Relaxed point defects in SnGeTe3 (P-31m)

Each is one defect in a periodic cell, named by the atoms that it adds and removes. Nearby atoms may have rearranged, and its site needn't be the most stable one. Unless it was free, the lattice is the bulk crystal's, which may come from another functional.

One Te vacancy (Ge12Sn12Te35), relaxed in r2SCAN+rVV10:
59
Lattice="-10.733 -6.1967 0 10.733 -6.1967 0 0 0 14.3472" pbc="T T T"
Sn 0.034 -8.315 0.008
Sn 0.034 -4.079 0.008
Sn -3.527 -10.332 0.064
Sn -3.527 -2.062 0.064
Ge -3.573 -6.197 1.197
Ge 3.536 -6.197 1.299
Ge -10.211 -6.197 1.443
Te -1.138 -10.346 1.917
Te -1.082 -6.197 1.914
Te -1.138 -2.047 1.917
Te 2.322 -8.354 2.013
Te -4.774 -8.327 2
Te 6.03 -6.197 2.012
Te -4.774 -4.067 2
Te 2.322 -4.039 2.013
Te -2.346 -8.325 5.142
Te 4.775 -8.325 5.147
Te -6.053 -6.197 5.122
Te 8.257 -6.197 5.147
Te -2.346 -4.068 5.142
Te 4.775 -4.069 5.147
Te 1.213 -10.275 5.154
Te 1.085 -6.197 5.184
Te 1.213 -2.118 5.154
Ge -3.591 -6.197 5.923
Ge 3.552 -6.197 5.951
Ge 10.709 -6.197 5.953
Sn 3.555 -10.334 7.144
Sn 7.14 -4.123 7.141
Sn -3.593 -2.074 7.141
Sn 3.555 -2.059 7.144
Sn -0.024 -8.262 7.165
Sn -0.024 -4.131 7.165
Ge -3.598 -6.197 8.354
Ge 3.56 -6.197 8.379
Ge 10.701 -6.197 8.38
Te -4.817 -8.334 9.147
Te 6.027 -6.197 9.148
Te -4.817 -4.059 9.147
Te -1.275 -10.267 9.157
Te 2.335 -8.331 9.16
Te -8.305 -6.197 9.168
Te -1.141 -6.197 9.157
Te 2.335 -4.062 9.16
Te -1.275 -2.126 9.157
Te -5.983 -6.197 12.189
Te 1.131 -10.271 12.293
Te 1.131 -2.122 12.293
Te -2.326 -8.34 12.394
Te 1.112 -6.197 12.392
Te -2.326 -4.054 12.394
Te 4.771 -8.368 12.484
Te 8.296 -6.197 12.453
Te 4.771 -4.025 12.484
Ge -3.585 -6.197 13.117
Ge 3.548 -6.197 13.23
Ge -10.71 -6.197 13.349
Sn -7.201 -8.186 14.272
Sn -7.201 -4.207 14.272
